Relaxed point defects in LaPd3Se4 (Pm-3n)

Each is one defect in a periodic cell, named by the atoms that it adds and removes. Nearby atoms may have rearranged, and its site needn't be the most stable one. Unless it was free, the lattice is the bulk crystal's, which may come from another functional.

One Se vacancy (La6Pd18Se23), relaxed in r2SCAN:
47
Lattice="-7.0791 0 7.0791 7.0791 -7.0791 0 21.2372 0 0" pbc="T T T"
La 7.09 -7.075 0.026
La 21.246 -7.077 0.021
Pd 24.791 -5.364 0.049
Pd 17.687 -1.808 0.019
Pd 10.534 -5.406 0.146
Pd 10.614 -1.954 0.066
Pd 3.524 -1.69 0.076
Se 15.925 -5.349 1.734
Se 19.467 -5.263 1.724
Pd 21.29 -3.45 1.728
Se 5.356 -5.354 1.843
Se 12.341 -5.381 1.816
Se 23.009 -5.273 1.81
Pd 14.143 -3.588 1.825
Se 8.838 -1.877 1.782
Se 5.345 -1.816 1.792
Se 12.416 -1.789 1.793
Se 15.903 -1.784 1.806
Se 19.459 -1.768 1.789
Pd 7.163 -3.685 1.867
Se 1.825 -1.516 1.886
Pd 8.848 -5.828 2.289
Pd 19.467 -7.074 3.535
La 10.606 -3.565 3.536
La 17.688 -3.56 3.538
Pd 8.898 -0.055 3.535
Pd 22.957 -7.074 3.595
La 3.523 -3.5 3.574
Pd 5.348 -0.052 3.567
Pd -1.809 -0.027 3.592
Se 8.793 -5.425 5.056
Pd 7.094 -3.615 5.23
Se 12.396 -5.328 5.308
Se 15.952 -5.345 5.324
Se 19.439 -5.331 5.329
Pd 14.168 -3.557 5.348
Se 8.842 -1.805 5.325
Se 12.388 -1.782 5.322
Se 15.934 -1.785 5.345
Se 1.78 -5.32 5.417
Se 5.272 -5.331 5.356
Se 1.769 -1.888 5.428
Se -1.795 -1.818 5.362
Se 5.334 -1.822 5.358
Pd 0.003 -3.605 5.495
Pd 10.565 -5.266 6.99
La 0.016 -0.033 7.04
